Relaxed structures from a DFT study of Si at the coincidence interface of Cu(111) with bcc Ta(110)

They can include metastable forms and reference structures, such as a clean host or a free molecule. Learned potentials proposed many of the starting structures, and made any amorphous part.

A periodic cell (Cu97SiTa40), relaxed in r2SCAN with the first 24 atoms held:
138
Lattice="7.5846 4.379 0 -2.5282 8.7579 0 0.9129 1.7468 23.9855" pbc="T T T"
Ta 0.338 3.872 20.048
Ta 3.619 4.77 20.002
Ta 6.896 5.652 20.015
Ta 4.634 7.392 20.05
Ta -0.975 8.268 20.037
Ta 0.043 10.903 19.997
Ta 3.338 11.817 20.033
Ta 1.357 6.507 20.109
Ta 2.33 9.189 20.098
Ta 5.619 10.016 20.083
Cu 1.108 2.26 22.237
Cu 2.27 4.449 22.222
Cu 5.094 4.63 22.236
Cu 1.385 11.192 22.22
Cu 3.554 6.615 22.31
Cu 6.22 6.824 22.319
Cu 0.084 9.008 22.298
Cu 5.026 13.202 22.303
Cu 4.904 8.844 22.408
Cu 3.815 10.988 22.425
Cu 6.289 11.154 22.401
Cu 7.389 9.021 22.455
Cu 1.112 6.769 22.619
Cu 2.482 8.844 22.604
Cu 2.816 2.092 0.337
Cu 0.258 2.048 0.412
Cu 6.596 4.241 0.392
Cu 4.071 4.251 0.401
Cu -0.964 8.675 0.374
Cu 2.814 10.817 0.416
Cu 1.53 4.214 0.501
Cu 5.318 6.424 0.505
Cu 4.082 8.605 0.516
Cu 1.54 8.652 0.506
Cu 5.358 10.843 0.455
Cu -1.022 4.245 0.593
Cu 2.812 6.386 0.555
Cu 0.253 6.465 0.601
Cu 1.568 1.35 2.466
Cu 2.829 3.523 2.5
Cu 5.355 3.526 2.483
Cu 6.619 5.707 2.503
Cu 1.548 10.106 2.508
Cu 4.065 10.091 2.528
Cu 5.351 12.295 2.49
Cu 0.281 3.508 2.556
Cu -1.015 5.711 2.604
Cu 1.529 5.696 2.586
Cu 4.078 5.693 2.557
Cu 0.264 7.921 2.571
Cu 2.789 7.889 2.569
Cu 5.312 7.882 2.595
Cu 0.309 0.612 4.553
Cu 1.564 2.799 4.572
Cu 4.093 2.797 4.561
Cu 0.262 4.978 4.63
Cu 2.807 4.983 4.597
Cu 5.359 4.986 4.566
Cu -1.001 7.17 4.636
Cu 1.522 7.163 4.639
Cu 4.053 7.159 4.639
Cu 6.603 7.17 4.6
Cu 2.801 9.347 4.605
Cu 0.287 9.371 4.596
Cu 5.304 9.351 4.647
Cu 4.085 11.552 4.573
Cu 0.3 2.074 6.619
Cu 2.823 2.064 6.641
Cu 1.539 4.266 6.644
Cu 4.077 4.256 6.598
Cu 6.634 4.257 6.607
Cu 2.823 10.791 6.628
Cu 0.268 6.435 6.722
Cu 2.789 6.436 6.704
Cu 5.348 6.45 6.654
Cu -0.962 8.617 6.675
Cu 1.546 8.61 6.695
Cu 4.05 8.604 6.738
Cu 6.584 8.654 6.681
Cu 5.316 10.806 6.719
Cu 2.806 3.568 8.646
Si 6.638 5.709 8.597
Cu 2.833 12.242 8.587
Cu 1.511 1.35 8.704
Cu 0.296 3.534 8.695
Cu 4.098 5.74 8.69
Cu 1.545 10.06 8.696
Cu -0.974 5.725 8.809
Cu 1.554 5.704 8.806
Cu 0.283 7.9 8.793
Cu 5.371 7.906 8.787
Cu 4.055 10.037 8.835
Cu 5.308 12.261 8.761
Cu 2.808 7.861 8.872
Cu 5.439 4.92 10.538
Cu 1.532 11.613 10.579
Cu 6.744 7.055 10.727
Cu 1.654 2.876 10.798
Cu 0.197 9.473 10.766
Cu 5.313 13.686 10.811
Cu 0.328 4.881 10.876
Cu 3.01 5.097 10.875
Cu -1.004 7.261 10.884
Cu 5.451 9.442 10.942
Cu 3.931 11.438 10.922
Cu 1.46 7.069 10.968
Cu 4.281 7.271 10.98
Cu 2.63 9.269 10.979
Ta 0.96 1.707 13.107
Ta 1.943 4.332 13.141
Ta 5.242 5.228 13.063
Ta 6.252 7.865 13.138
Ta 1.738 11.301 13.085
Ta -0.311 6.082 13.177
Ta 2.958 6.947 13.194
Ta 0.723 8.673 13.158
Ta 4.007 9.574 13.19
Ta 5.023 12.213 13.155
Ta 0.324 3.895 15.433
Ta 3.615 4.757 15.401
Ta 6.893 5.651 15.392
Ta -0.943 8.267 15.443
Ta 0.076 10.888 15.394
Ta 3.356 11.777 15.419
Ta 1.336 6.516 15.479
Ta 4.617 7.389 15.458
Ta 2.352 9.146 15.47
Ta 5.627 10.021 15.473
Ta 0.957 1.705 17.716
Ta 1.968 4.337 17.732
Ta 5.247 5.209 17.714
Ta 1.705 11.338 17.72
Ta 4.998 12.218 17.749
Ta -0.31 6.075 17.799
Ta 2.971 6.968 17.784
Ta 6.26 7.83 17.759
Ta 0.7 8.707 17.773
Ta 3.982 9.596 17.794

A periodic cell (Cu98SiTa40), relaxed in r2SCAN with the first 24 atoms held:
139
Lattice="7.5846 4.379 0 -2.5282 8.7579 0 0.9129 1.7468 23.9855" pbc="T T T"
Ta 0.338 3.872 20.048
Ta 3.619 4.77 20.002
Ta 6.896 5.652 20.015
Ta 4.634 7.392 20.05
Ta -0.975 8.268 20.037
Ta 0.043 10.903 19.997
Ta 3.338 11.817 20.033
Ta 1.357 6.507 20.109
Ta 2.33 9.189 20.098
Ta 5.619 10.016 20.083
Cu 1.108 2.26 22.237
Cu 2.27 4.449 22.222
Cu 5.094 4.63 22.236
Cu 1.385 11.192 22.22
Cu 3.554 6.615 22.31
Cu 6.22 6.824 22.319
Cu 0.084 9.008 22.298
Cu 5.026 13.202 22.303
Cu 4.904 8.844 22.408
Cu 3.815 10.988 22.425
Cu 6.289 11.154 22.401
Cu 7.389 9.021 22.455
Cu 1.112 6.769 22.619
Cu 2.482 8.844 22.604
Cu 2.784 2.092 0.329
Cu 0.23 2.045 0.406
Cu 4.038 4.25 0.394
Cu 6.563 4.237 0.38
Cu -0.996 8.676 0.368
Cu 2.78 10.816 0.405
Cu 5.325 10.842 0.444
Cu 1.501 4.212 0.495
Cu 2.783 6.386 0.546
Cu 5.288 6.421 0.491
Cu 4.053 8.602 0.504
Cu 1.507 8.655 0.493
Cu -1.052 4.244 0.575
Cu 0.222 6.469 0.585
Cu 1.51 1.349 2.46
Cu 0.227 3.507 2.536
Cu 2.771 3.52 2.489
Cu 5.292 3.522 2.464
Cu 4.019 5.694 2.535
Cu 6.561 5.699 2.483
Cu 0.204 7.925 2.548
Cu 2.73 7.896 2.547
Cu 1.486 10.105 2.497
Cu 4.001 10.087 2.504
Cu 5.29 12.292 2.467
Cu -1.073 5.712 2.568
Cu 1.474 5.701 2.566
Cu 5.259 7.878 2.563
Cu 0.223 0.6 4.528
Cu 5.265 4.974 4.533
Cu 3.992 11.538 4.53
Cu 1.484 2.795 4.556
Cu 4.005 2.788 4.551
Cu 0.18 4.983 4.587
Cu 2.727 4.981 4.573
Cu -1.086 7.173 4.59
Cu 1.437 7.177 4.609
Cu 3.966 7.165 4.592
Cu 6.525 7.151 4.556
Cu 2.708 9.347 4.601
Cu 5.219 9.342 4.591
Cu 0.202 9.367 4.588
Cu 6.503 4.235 6.545
Cu 0.207 2.053 6.582
Cu 2.719 2.059 6.635
Cu 3.973 4.244 6.586
Cu 1.425 4.273 6.605
Cu 5.221 6.431 6.58
Cu 2.666 6.451 6.64
Cu 6.477 8.596 6.587
Cu 2.717 10.794 6.633
Cu 5.201 10.79 6.625
Cu 0.147 6.463 6.662
Cu -1.084 8.631 6.657
Cu 1.41 8.619 6.728
Cu 3.93 8.616 6.704
Cu 6.507 5.689 8.547
Cu 0.152 3.508 8.626
Cu 5.221 3.497 8.611
Cu 2.642 3.567 8.611
Cu 3.909 5.723 8.596
Cu 6.465 9.992 8.597
Cu 5.155 12.265 8.607
Cu 1.426 1.35 8.723
Cu 1.358 5.745 8.717
Cu 5.211 7.843 8.673
Cu 1.471 10.118 8.722
Cu 2.637 7.887 8.828
Cu 0.072 7.924 8.917
Cu 3.968 10.059 8.868
Cu 5.21 5.026 10.497
Cu 5.896 11.098 10.561
Cu 1.371 2.943 10.734
Cu 3.817 3.191 10.663
Cu 2.625 5.188 10.735
Cu 6.554 7.01 10.664
Cu 5.078 13.633 10.732
Cu 0.073 4.91 10.793
Cu 4.011 7.082 10.793
Cu 0.364 9.894 10.835
Cu 5.179 9.026 10.9
Cu 1.271 7.141 10.997
Cu 2.646 9.213 11.017
Cu 3.589 11.49 11.009
Si -0.704 8.234 11.66
Ta 5.292 5.209 13.04
Ta 1.01 1.675 13.075
Ta 1.95 4.302 13.088
Ta 6.331 7.843 13.097
Ta 1.804 11.345 13.118
Ta -0.28 6.083 13.153
Ta 3.023 6.912 13.168
Ta 4.053 9.56 13.22
Ta 4.967 12.182 13.239
Ta 0.936 8.745 13.385
Ta 0.359 3.882 15.401
Ta 3.637 4.759 15.389
Ta 6.929 5.651 15.404
Ta 4.669 7.372 15.445
Ta 0.1 10.902 15.41
Ta 1.37 6.495 15.477
Ta -0.914 8.267 15.515
Ta 5.68 10.005 15.475
Ta 3.382 11.784 15.476
Ta 2.439 9.146 15.563
Ta 0.971 1.704 17.73
Ta 1.977 4.336 17.718
Ta 5.261 5.214 17.72
Ta 6.281 7.825 17.75
Ta 1.714 11.348 17.737
Ta -0.292 6.073 17.805
Ta 2.993 6.955 17.785
Ta 0.721 8.705 17.805
Ta 4.013 9.591 17.808
Ta 5.013 12.222 17.77

A periodic cell (Cu97SiTa40), relaxed in r2SCAN with the first 24 atoms held:
138
Lattice="7.5846 4.379 0 -2.5282 8.7579 0 0.9129 1.7468 23.9855" pbc="T T T"
Ta 0.338 3.872 20.048
Ta 3.619 4.77 20.002
Ta 6.896 5.652 20.015
Ta 4.634 7.392 20.05
Ta -0.975 8.268 20.037
Ta 0.043 10.903 19.997
Ta 3.338 11.817 20.033
Ta 1.357 6.507 20.109
Ta 2.33 9.189 20.098
Ta 5.619 10.016 20.083
Cu 1.108 2.26 22.237
Cu 2.27 4.449 22.222
Cu 5.094 4.63 22.236
Cu 1.385 11.192 22.22
Cu 3.554 6.615 22.31
Cu 6.22 6.824 22.319
Cu 0.084 9.008 22.298
Cu 5.026 13.202 22.303
Cu 4.904 8.844 22.408
Cu 3.815 10.988 22.425
Cu 6.289 11.154 22.401
Cu 7.389 9.021 22.455
Cu 1.112 6.769 22.619
Cu 2.482 8.844 22.604
Cu 2.829 2.081 0.333
Cu 0.27 2.034 0.412
Cu 4.084 4.239 0.4
Cu 6.611 4.229 0.391
Cu -0.95 8.662 0.374
Cu 2.827 10.805 0.414
Cu 1.54 4.199 0.497
Cu 5.331 6.41 0.508
Cu 1.554 8.638 0.506
Cu 4.096 8.591 0.513
Cu 5.373 10.831 0.452
Cu -1.01 4.231 0.596
Cu 2.824 6.372 0.551
Cu 0.267 6.45 0.604
Cu 1.595 1.328 2.46
Cu 2.852 3.501 2.491
Cu 5.382 3.506 2.476
Cu 6.644 5.686 2.507
Cu 1.575 10.084 2.5
Cu 4.094 10.068 2.521
Cu 5.381 12.275 2.486
Cu 0.303 3.484 2.557
Cu -0.99 5.688 2.607
Cu 1.551 5.668 2.587
Cu 4.099 5.671 2.558
Cu 0.293 7.896 2.569
Cu 2.815 7.863 2.566
Cu 5.335 7.859 2.6
Cu 0.351 0.582 4.55
Cu 4.132 2.768 4.543
Cu 1.602 2.766 4.561
Cu 0.293 4.939 4.638
Cu 2.84 4.944 4.601
Cu 5.395 4.953 4.564
Cu -0.957 7.138 4.635
Cu 1.561 7.119 4.637
Cu 4.084 7.123 4.644
Cu 6.635 7.135 4.608
Cu 0.329 9.334 4.583
Cu 2.84 9.313 4.59
Cu 4.128 11.519 4.556
Cu 5.343 9.316 4.653
Cu 0.353 2.039 6.613
Cu 2.876 2.027 6.607
Cu 4.138 4.223 6.6
Cu 6.687 4.216 6.589
Cu 2.876 10.754 6.597
Cu 1.584 4.218 6.654
Cu 0.314 6.381 6.726
Cu 2.836 6.38 6.723
Cu 5.384 6.405 6.659
Cu -0.92 8.586 6.672
Cu 1.594 8.554 6.669
Cu 4.095 8.561 6.738
Cu 6.629 8.585 6.707
Cu 5.373 10.762 6.709
Cu 2.873 3.519 8.638
Cu 6.698 5.667 8.627
Cu 1.611 9.991 8.638
Cu 2.912 12.208 8.567
Cu 0.358 3.48 8.728
Cu 4.16 5.7 8.729
Cu -0.94 10.064 8.677
Cu 5.38 12.208 8.74
Cu 1.611 5.64 8.835
Cu -0.917 5.663 8.815
Cu 0.342 7.835 8.777
Cu 5.427 7.859 8.804
Cu 4.124 9.984 8.805
Cu 2.86 7.805 8.871
Si 1.642 11.497 10.417
Cu 5.519 4.827 10.607
Cu 0.271 9.418 10.729
Cu 1.773 2.839 10.812
Cu 6.805 6.993 10.783
Cu 5.407 13.648 10.787
Cu 0.352 4.817 10.909
Cu 3.098 4.987 10.933
Cu -0.974 7.197 10.866
Cu 5.457 9.378 10.945
Cu 3.993 11.385 10.878
Cu 1.494 7.008 10.978
Cu 4.329 7.174 10.966
Cu 2.686 9.209 10.97
Ta 1.658 11.357 12.956
Ta 0.94 1.74 13.106
Ta 5.232 5.291 13.104
Ta 5.005 12.248 13.144
Ta 1.89 4.383 13.172
Ta -0.347 6.098 13.187
Ta 2.962 6.989 13.191
Ta 6.242 7.895 13.162
Ta 0.699 8.68 13.154
Ta 3.993 9.619 13.193
Ta 3.597 4.786 15.413
Ta 6.888 5.673 15.41
Ta -0.961 8.288 15.444
Ta 0.06 10.912 15.381
Ta 3.334 11.806 15.397
Ta 0.308 3.916 15.455
Ta 1.323 6.546 15.48
Ta 4.602 7.417 15.463
Ta 2.331 9.177 15.459
Ta 5.607 10.048 15.482
Ta 0.954 1.717 17.717
Ta 1.964 4.349 17.735
Ta 5.24 5.218 17.72
Ta 1.698 11.35 17.706
Ta 4.989 12.229 17.746
Ta -0.318 6.09 17.803
Ta 2.963 6.981 17.795
Ta 6.251 7.843 17.766
Ta 0.694 8.722 17.766
Ta 3.97 9.61 17.789

A periodic cell (Cu97SiTa40), relaxed in r2SCAN with the first 24 atoms held:
138
Lattice="7.5846 4.379 0 -2.5282 8.7579 0 0.9129 1.7468 23.9855" pbc="T T T"
Ta 0.338 3.872 20.048
Ta 3.619 4.77 20.002
Ta 6.896 5.652 20.015
Ta 4.634 7.392 20.05
Ta -0.975 8.268 20.037
Ta 0.043 10.903 19.997
Ta 3.338 11.817 20.033
Ta 1.357 6.507 20.109
Ta 2.33 9.189 20.098
Ta 5.619 10.016 20.083
Cu 1.108 2.26 22.237
Cu 2.27 4.449 22.222
Cu 5.094 4.63 22.236
Cu 1.385 11.192 22.22
Cu 3.554 6.615 22.31
Cu 6.22 6.824 22.319
Cu 0.084 9.008 22.298
Cu 5.026 13.202 22.303
Cu 4.904 8.844 22.408
Cu 3.815 10.988 22.425
Cu 6.289 11.154 22.401
Cu 7.389 9.021 22.455
Cu 1.112 6.769 22.619
Cu 2.482 8.844 22.604
Cu 2.805 2.109 0.335
Cu 0.25 2.065 0.413
Cu 4.062 4.269 0.399
Cu 6.587 4.258 0.392
Cu -0.975 8.692 0.373
Cu 2.803 10.832 0.415
Cu 1.522 4.232 0.504
Cu 5.309 6.441 0.503
Cu 4.073 8.623 0.514
Cu 1.528 8.669 0.503
Cu 5.347 10.861 0.454
Cu -1.032 4.263 0.591
Cu 2.803 6.407 0.556
Cu 0.242 6.482 0.598
Cu 1.55 1.382 2.468
Cu 2.815 3.555 2.496
Cu 5.336 3.557 2.48
Cu 6.602 5.74 2.503
Cu 1.528 10.137 2.507
Cu 4.046 10.122 2.527
Cu 5.332 12.327 2.491
Cu 0.267 3.542 2.554
Cu -1.034 5.745 2.599
Cu 1.511 5.73 2.584
Cu 4.061 5.728 2.552
Cu 2.768 7.926 2.565
Cu 5.295 7.917 2.589
Cu 0.242 7.954 2.566
Cu 0.282 0.656 4.554
Cu 1.547 2.845 4.566
Cu 4.068 2.839 4.564
Cu 0.235 5.025 4.624
Cu 2.785 5.027 4.589
Cu 5.334 5.028 4.557
Cu -1.03 7.217 4.636
Cu 1.49 7.212 4.631
Cu 4.022 7.211 4.62
Cu 6.58 7.218 4.59
Cu 0.258 9.414 4.602
Cu 2.771 9.394 4.611
Cu 5.28 9.396 4.646
Cu 4.056 11.589 4.569
Cu 0.277 2.136 6.602
Cu 2.794 2.123 6.647
Cu 1.511 4.33 6.632
Cu 4.055 4.319 6.598
Cu 6.595 4.298 6.594
Cu 5.308 6.515 6.614
Cu 2.785 10.85 6.646
Cu 0.223 6.499 6.715
Cu 2.746 6.505 6.673
Cu -1.019 8.684 6.687
Cu 1.5 8.674 6.706
Cu 4.011 8.67 6.735
Cu 6.554 8.695 6.68
Cu 5.28 10.857 6.723
Cu 2.748 3.636 8.641
Cu 5.31 3.553 8.608
Cu 4.031 5.835 8.641
Cu 6.6 5.782 8.584
Cu 1.485 1.411 8.71
Cu 0.258 3.61 8.676
Cu 1.501 10.143 8.732
Cu -1.009 5.798 8.809
Cu 1.505 5.792 8.777
Cu 0.24 7.98 8.802
Cu 5.324 8.013 8.762
Cu 5.284 12.312 8.77
Cu 2.762 7.952 8.861
Cu 4.012 10.126 8.864
Si 5.322 5.047 10.409
Cu 3.954 2.974 10.635
Cu 6.668 7.136 10.703
Cu 1.54 2.92 10.774
Cu 0.301 4.965 10.849
Cu 2.944 5.199 10.839
Cu 0.124 9.55 10.81
Cu 5.169 13.737 10.834
Cu -1.031 7.343 10.91
Cu 1.446 7.164 10.954
Cu 4.235 7.355 10.95
Cu 2.585 9.374 10.983
Cu 5.413 9.542 10.964
Cu 3.825 11.579 10.962
Ta 5.308 5.189 12.945
Ta 0.969 1.684 13.114
Ta 1.964 4.308 13.12
Ta 6.269 7.875 13.136
Ta 1.741 11.258 13.124
Ta -0.27 6.079 13.182
Ta 2.965 6.929 13.187
Ta 0.724 8.657 13.176
Ta 3.998 9.555 13.196
Ta 5.072 12.171 13.184
Ta 0.341 3.882 15.434
Ta 3.631 4.743 15.379
Ta 6.902 5.639 15.384
Ta 4.631 7.375 15.444
Ta 0.075 10.879 15.41
Ta 3.369 11.763 15.429
Ta 1.356 6.501 15.482
Ta -0.929 8.256 15.464
Ta 2.362 9.131 15.477
Ta 5.642 10.004 15.476
Ta 0.956 1.701 17.718
Ta 1.976 4.332 17.729
Ta 5.251 5.205 17.701
Ta 1.707 11.337 17.725
Ta -0.3 6.067 17.802
Ta 2.981 6.962 17.776
Ta 6.264 7.824 17.753
Ta 0.707 8.702 17.78
Ta 3.987 9.59 17.805
Ta 5.002 12.211 17.753

A slab (Cu98SiTa40), relaxed in r2SCAN with the first 24 atoms held:
139
Lattice="7.5846 4.379 0 -2.5282 8.7579 0 0 0 34.55" pbc="T T F"
Ta 2.571 2.145 13.294
Ta 0.338 3.872 13.345
Ta 3.619 4.77 13.299
Ta 6.896 5.652 13.312
Ta 4.634 7.392 13.348
Ta -0.975 8.268 13.334
Ta 3.338 11.817 13.331
Ta 1.357 6.507 13.406
Ta 2.33 9.189 13.396
Ta 5.619 10.016 13.38
Cu 1.108 2.26 15.534
Cu 3.913 2.434 15.518
Cu 2.27 4.449 15.52
Cu 5.094 4.63 15.534
Cu 7.554 4.444 15.601
Cu 3.554 6.615 15.607
Cu 6.22 6.824 15.617
Cu 0.084 9.008 15.596
Cu -1.296 6.775 15.698
Cu 4.904 8.844 15.705
Cu 3.815 10.988 15.722
Cu -0.196 4.642 15.753
Cu 1.112 6.769 15.916
Cu 2.482 8.844 15.901
Si 2.341 9.155 4.918
Ta 4.229 2.58 6.386
Ta 5.239 5.211 6.449
Ta 2.976 6.971 6.394
Ta 0.918 1.751 6.495
Ta 1.964 4.341 6.451
Ta -0.338 6.022 6.502
Ta 6.289 7.799 6.503
Ta 0.517 8.647 6.511
Ta 4.166 9.65 6.516
Ta 5.017 12.281 6.494
Ta 2.597 2.154 8.695
Ta 0.322 3.9 8.733
Ta 3.602 4.775 8.661
Ta 6.881 5.649 8.719
Ta 1.333 6.522 8.716
Ta 4.609 7.394 8.718
Ta 2.342 9.15 8.731
Ta 3.345 11.781 8.692
Ta -0.967 8.273 8.781
Ta 5.649 10.027 8.793
Ta 0.961 1.714 11.029
Ta 4.234 2.574 11.028
Ta 1.975 4.344 11.025
Ta 5.227 5.212 11.019
Ta 4.989 12.218 11.05
Ta -0.3 6.077 11.09
Ta 2.964 6.979 11.067
Ta 6.247 7.83 11.064
Ta 0.708 8.71 11.064
Ta 3.975 9.592 11.075
Cu 3.726 3.843 17.624
Cu -0.076 1.615 17.683
Cu 2.478 1.67 17.659
Cu 1.169 3.798 17.703
Cu 6.256 3.813 17.702
Cu 4.982 6.001 17.69
Cu -1.31 8.219 17.736
Cu 2.443 5.965 17.789
Cu 3.729 8.139 17.84
Cu 6.232 8.173 17.793
Cu 2.458 10.406 17.786
Cu 5.001 10.358 17.796
Cu -0.106 5.995 17.875
Cu 1.171 8.217 17.88
Cu 1.207 0.914 19.778
Cu -0.06 3.079 19.808
Cu 2.474 3.102 19.762
Cu 4.988 3.107 19.794
Cu 3.736 5.272 19.796
Cu 6.262 5.281 19.781
Cu 3.71 9.65 19.847
Cu 1.183 9.68 19.844
Cu 4.984 11.851 19.805
Cu -1.353 5.256 19.877
Cu 1.192 5.259 19.85
Cu 2.447 7.449 19.873
Cu 4.989 7.444 19.851
Cu -0.092 7.467 19.876
Cu 1.206 2.369 21.862
Cu 3.725 2.377 21.875
Cu -0.073 4.544 21.906
Cu 2.466 4.551 21.878
Cu 4.996 4.56 21.868
Cu 7.522 4.559 21.862
Cu -1.35 6.738 21.908
Cu 1.182 6.734 21.917
Cu 3.72 6.733 21.902
Cu 6.259 6.739 21.886
Cu -0.077 8.939 21.895
Cu 2.447 8.93 21.907
Cu 4.972 8.922 21.912
Cu 3.718 11.126 21.881
Cu -0.062 1.63 23.94
Cu 2.462 1.634 23.947
Cu 1.199 3.817 23.949
Cu 3.728 3.822 23.945
Cu 6.255 3.822 23.941
Cu -0.079 6.003 23.968
Cu 2.456 6.003 23.961
Cu 4.99 6.006 23.953
Cu -1.337 8.199 23.955
Cu 1.186 8.196 23.966
Cu 3.714 8.192 23.966
Cu 6.247 8.193 23.963
Cu 2.456 10.39 23.953
Cu 4.977 10.384 23.963
Cu 1.194 0.904 26.008
Cu -0.07 3.091 26.009
Cu 2.46 3.094 26.008
Cu 4.987 3.094 26.007
Cu -1.342 5.278 26.021
Cu 1.189 5.279 26.017
Cu 3.721 5.282 26.013
Cu 6.253 5.282 26.006
Cu -0.077 7.469 26.02
Cu 2.451 7.468 26.021
Cu 4.981 7.468 26.018
Cu 1.191 9.661 26.014
Cu 3.715 9.658 26.018
Cu 4.982 11.85 26.012
Cu 1.193 2.366 28.05
Cu 4.985 4.555 28.05
Cu 3.72 2.366 28.051
Cu -0.075 4.553 28.058
Cu 2.456 4.554 28.054
Cu 7.513 4.555 28.05
Cu -1.339 6.743 28.06
Cu 1.188 6.743 28.062
Cu 3.718 6.743 28.059
Cu 6.248 6.744 28.052
Cu -0.074 8.934 28.056
Cu 2.453 8.933 28.06
Cu 4.98 8.932 28.061
Cu 3.718 11.123 28.055

A slab (Cu97SiTa40), relaxed in r2SCAN with the first 24 atoms held:
138
Lattice="7.5846 4.379 0 -2.5282 8.7579 0 0 0 34.55" pbc="T T F"
Ta 2.571 2.145 13.294
Ta 0.338 3.872 13.345
Ta 3.619 4.77 13.299
Ta 6.896 5.652 13.312
Ta 4.634 7.392 13.348
Ta -0.975 8.268 13.334
Ta 3.338 11.817 13.331
Ta 1.357 6.507 13.406
Ta 2.33 9.189 13.396
Ta 5.619 10.016 13.38
Cu 1.108 2.26 15.534
Cu 3.913 2.434 15.518
Cu 2.27 4.449 15.52
Cu 5.094 4.63 15.534
Cu 7.554 4.444 15.601
Cu 3.554 6.615 15.607
Cu 6.22 6.824 15.617
Cu 0.084 9.008 15.596
Cu -1.296 6.775 15.698
Cu 4.904 8.844 15.705
Cu 3.815 10.988 15.722
Cu -0.196 4.642 15.753
Cu 1.112 6.769 15.916
Cu 2.482 8.844 15.901
Ta 0.951 1.71 6.494
Ta 4.237 2.574 6.499
Ta 1.959 4.34 6.5
Ta 5.246 5.205 6.496
Ta -0.319 6.085 6.51
Ta 2.972 6.965 6.51
Ta 6.254 7.837 6.503
Ta 0.695 8.708 6.508
Ta 3.989 9.588 6.512
Ta 5.001 12.215 6.502
Ta 2.593 2.143 8.711
Ta 0.313 3.899 8.726
Ta 3.602 4.773 8.713
Ta 6.89 5.648 8.712
Ta 1.327 6.524 8.745
Ta 4.612 7.401 8.734
Ta -0.944 8.271 8.732
Ta 2.342 9.148 8.743
Ta 5.628 10.026 8.745
Ta 3.355 11.775 8.722
Ta 0.956 1.705 11.03
Ta 4.232 2.578 11.037
Ta 1.962 4.341 11.04
Ta 5.24 5.212 11.033
Ta -0.311 6.075 11.095
Ta 2.967 6.973 11.077
Ta 6.253 7.835 11.065
Ta 0.701 8.704 11.076
Ta 3.982 9.597 11.087
Ta 5.002 12.217 11.054
Cu 3.725 3.843 17.628
Cu -0.078 1.613 17.683
Cu 2.477 1.67 17.662
Cu 1.17 3.797 17.706
Cu 6.254 3.813 17.704
Cu 4.98 5.999 17.691
Cu -1.309 8.219 17.736
Cu 2.444 5.964 17.791
Cu 3.729 8.138 17.84
Cu 6.231 8.17 17.793
Cu 2.458 10.407 17.787
Cu 5 10.358 17.795
Cu -0.105 5.994 17.874
Cu 1.174 8.217 17.881
Cu 1.205 0.915 19.779
Cu -0.061 3.075 19.809
Cu 2.471 3.102 19.77
Cu 4.984 3.107 19.796
Cu 3.733 5.272 19.804
Cu 6.258 5.28 19.782
Cu 3.709 9.648 19.845
Cu 1.184 9.681 19.844
Cu 4.982 11.851 19.802
Cu -1.354 5.254 19.873
Cu 1.191 5.258 19.851
Cu 2.449 7.449 19.873
Cu 4.989 7.441 19.853
Cu -0.091 7.468 19.872
Cu 1.203 2.365 21.869
Cu 3.722 2.376 21.882
Cu -0.077 4.538 21.902
Cu 2.461 4.551 21.887
Cu 4.991 4.557 21.877
Cu 7.516 4.558 21.859
Cu -1.352 6.736 21.895
Cu 1.183 6.736 21.912
Cu 3.719 6.731 21.911
Cu 6.255 6.733 21.893
Cu -0.077 8.939 21.891
Cu 2.446 8.931 21.911
Cu 4.969 8.916 21.909
Cu 3.713 11.123 21.877
Cu -0.069 1.632 23.949
Cu 6.25 3.824 23.945
Cu -0.08 6.004 23.949
Cu -1.342 8.205 23.935
Cu 4.971 10.385 23.943
Cu 2.458 1.636 23.953
Cu 1.191 3.817 23.956
Cu 3.721 3.826 23.956
Cu 2.45 6.01 23.965
Cu 4.986 6.009 23.966
Cu 1.182 8.201 23.969
Cu 3.711 8.195 23.973
Cu 6.242 8.195 23.967
Cu 2.451 10.396 23.96
Cu 1.19 0.911 26.005
Cu -0.079 3.097 26.023
Cu 2.459 3.093 26.016
Cu 4.991 3.089 26.02
Cu -1.345 5.29 26.006
Cu 1.192 5.273 26.013
Cu 3.719 5.284 26.02
Cu 6.254 5.271 26.018
Cu -0.092 7.462 26.006
Cu 2.438 7.465 26.033
Cu 4.98 7.473 26.033
Cu 1.179 9.654 26.026
Cu 3.708 9.654 26.013
Cu 4.992 11.842 25.995
Cu 3.721 2.347 28.056
Cu 1.186 2.372 28.051
Cu 4.981 4.546 28.053
Cu 7.524 4.525 28.07
Cu -0.095 4.576 28.078
Cu 2.452 4.554 28.055
Si -1.347 6.741 28.082
Cu 1.15 6.737 28.083
Cu 3.71 6.749 28.064
Cu 6.249 6.726 28.055
Cu -0.098 8.906 28.074
Cu 2.45 8.927 28.06
Cu 4.993 8.951 28.08
Cu 3.745 11.115 28.073
